Relaxed structures: monolayer Bi2Te3 on Mg(0001)

The learned potential PET-MAD placed the sheet on the contact. DFT then relaxed the sheet and the contact's outer planes.

The sheet on a slab of the contact (Bi14Mg52Te21), relaxed in r2SCAN+rVV10:
87
Lattice="-2.186 11.359 0 -8.7441 -7.5726 0 0 0 32.0353" pbc="T T F"
Mg -8.576 -5.728 6.98
Mg -6.726 -3.107 6.98
Mg -1.682 -0.777 6.98
Mg -4.877 -0.485 6.98
Mg -8.072 -0.194 6.98
Mg -3.027 2.136 6.98
Mg -6.222 2.427 6.98
Mg -9.417 2.718 6.98
Mg -1.177 4.757 6.98
Mg -4.372 5.048 6.98
Mg -7.567 5.34 6.98
Mg -2.522 7.67 6.98
Mg -5.717 7.961 6.98
Mg -6.894 -4.951 9.585
Mg -5.045 -2.33 9.585
Mg -8.24 -2.039 9.585
Mg 0 0 9.585
Mg -3.195 0.291 9.585
Mg -6.39 0.583 9.585
Mg -9.585 0.874 9.585
Mg -1.345 2.913 9.585
Mg -4.54 3.204 9.585
Mg -7.735 3.495 9.585
Mg -2.691 5.825 9.585
Mg -5.886 6.116 9.585
Mg -4.036 8.738 9.585
Mg -8.576 -5.728 12.144
Mg -6.726 -3.107 12.144
Mg -1.682 -0.777 12.144
Mg -4.877 -0.485 12.144
Mg -8.072 -0.194 12.144
Mg -3.027 2.136 12.144
Mg -6.222 2.427 12.144
Mg -9.417 2.718 12.144
Mg -1.177 4.757 12.144
Mg -4.372 5.048 12.144
Mg -7.567 5.34 12.144
Mg -2.522 7.67 12.144
Mg -5.717 7.961 12.144
Mg -6.895 -4.989 14.707
Mg -5.007 -2.309 14.697
Mg -8.266 -2.023 14.717
Mg -3.154 0.293 14.679
Mg -9.599 0.873 14.676
Mg -1.345 2.904 14.743
Mg -7.752 3.464 14.693
Mg -10.923 3.772 14.676
Mg -2.708 5.855 14.691
Mg -5.878 6.123 14.741
Mg -4.026 8.749 14.675
Mg -6.392 0.589 14.759
Mg -4.54 3.206 14.819
Te -6.674 -3.112 17.025
Te -6.619 4.495 17.244
Te -4.528 0.698 17.259
Te -2.281 4.42 17.256
Te -8.854 -6.882 17.497
Te -8.822 0.684 17.479
Te -4.478 8.24 17.501
Bi -4.471 3.208 19.138
Bi -8.797 -4.3 19.209
Bi -6.621 -0.671 19.203
Bi -2.317 -0.575 19.242
Bi -8.825 3.222 19.239
Bi -6.75 6.999 19.193
Bi -2.269 6.971 19.244
Te -6.677 -5.613 21.226
Te -4.478 -1.871 21.227
Te -8.817 -1.835 21.225
Te -6.633 1.918 21.195
Te -2.277 1.977 21.195
Te -4.502 5.723 21.192
Te -2.283 9.517 21.185
Bi -8.818 0.711 23.319
Bi -4.445 0.688 23.288
Bi -0.133 0.691 23.321
Bi -6.657 4.436 23.282
Bi -2.313 4.488 23.288
Bi -4.458 8.219 23.321
Bi -6.655 -3.108 23.351
Te -8.86 -4.367 25.021
Te -6.65 -0.567 25.022
Te -2.292 -0.596 25.025
Te -8.849 3.224 25.024
Te -4.469 3.205 25.015
Te -6.645 6.977 25.021
Te -2.263 6.992 25.026

The sheet on a slab of the contact (Bi14Mg65Te21), relaxed in r2SCAN+rVV10:
100
Lattice="-2.186 11.359 0 -8.7441 -7.5726 0 0 0 34.5955" pbc="T T F"
Mg -6.894 -4.951 6.979
Mg -5.045 -2.33 6.979
Mg -8.24 -2.039 6.979
Mg 0 0 6.979
Mg -3.195 0.291 6.979
Mg -6.39 0.583 6.979
Mg -9.585 0.874 6.979
Mg -1.345 2.913 6.979
Mg -4.54 3.204 6.979
Mg -7.735 3.495 6.979
Mg -2.691 5.825 6.979
Mg -5.886 6.116 6.979
Mg -4.036 8.738 6.979
Mg -8.576 -5.728 9.566
Mg -6.726 -3.107 9.566
Mg -1.682 -0.777 9.566
Mg -4.877 -0.485 9.566
Mg -8.072 -0.194 9.566
Mg -3.027 2.136 9.566
Mg -6.222 2.427 9.566
Mg -9.417 2.718 9.566
Mg -1.177 4.757 9.566
Mg -4.372 5.048 9.566
Mg -7.567 5.34 9.566
Mg -2.522 7.67 9.566
Mg -5.717 7.961 9.566
Mg -6.894 -4.951 12.144
Mg -5.045 -2.33 12.144
Mg -8.24 -2.039 12.144
Mg 0 0 12.144
Mg -3.195 0.291 12.144
Mg -6.39 0.583 12.144
Mg -9.585 0.874 12.144
Mg -1.345 2.913 12.144
Mg -4.54 3.204 12.144
Mg -7.735 3.495 12.144
Mg -2.691 5.825 12.144
Mg -5.886 6.116 12.144
Mg -4.036 8.738 12.144
Mg -8.576 -5.728 14.719
Mg -6.726 -3.107 14.719
Mg -1.682 -0.777 14.719
Mg -4.877 -0.485 14.719
Mg -8.072 -0.194 14.719
Mg -3.027 2.136 14.719
Mg -6.222 2.427 14.719
Mg -9.417 2.718 14.719
Mg -1.177 4.757 14.719
Mg -4.372 5.048 14.719
Mg -7.567 5.34 14.719
Mg -2.522 7.67 14.719
Mg -5.717 7.961 14.719
Mg -6.916 -4.922 17.238
Mg -5.057 -2.329 17.236
Mg -8.23 -2.026 17.236
Mg -6.38 0.573 17.238
Mg -9.549 0.877 17.249
Mg -3.207 0.267 17.261
Mg -1.337 2.918 17.293
Mg -4.54 3.185 17.299
Mg -7.744 3.495 17.325
Mg -2.658 5.844 17.268
Mg -5.917 6.135 17.268
Mg -4.041 8.743 17.307
Mg -0.004 -0.001 17.364
Te -4.362 5.148 19.642
Te -2.151 1.399 19.835
Te -2.223 8.981 19.815
Te -8.725 5.123 19.86
Te -6.568 1.402 20.04
Te -8.741 -2.409 20.083
Te -4.348 -2.399 20.068
Bi -8.746 -7.447 21.72
Bi -6.539 -3.691 21.82
Bi -8.765 0.143 21.81
Bi -4.363 0.145 21.818
Bi -2.253 3.904 21.778
Bi -6.502 3.979 21.787
Bi -4.317 7.617 21.758
Te -8.765 -4.935 23.774
Te -2.163 -1.159 23.769
Te -6.556 -1.132 23.766
Te -8.728 2.683 23.778
Te -4.384 2.666 23.808
Te -6.519 6.444 23.801
Te -2.182 6.407 23.808
Bi -8.732 -2.43 25.9
Bi -4.347 -2.373 25.9
Bi -6.584 1.397 25.895
Bi -2.181 1.352 25.866
Bi -8.749 5.197 25.871
Bi -4.361 5.177 25.923
Bi -2.157 8.969 25.859
Te -8.732 -7.446 27.589
Te -6.535 -3.657 27.611
Te -8.748 0.114 27.602
Te -4.374 0.142 27.606
Te -6.565 3.911 27.603
Te -2.17 3.895 27.6
Te -4.357 7.716 27.6
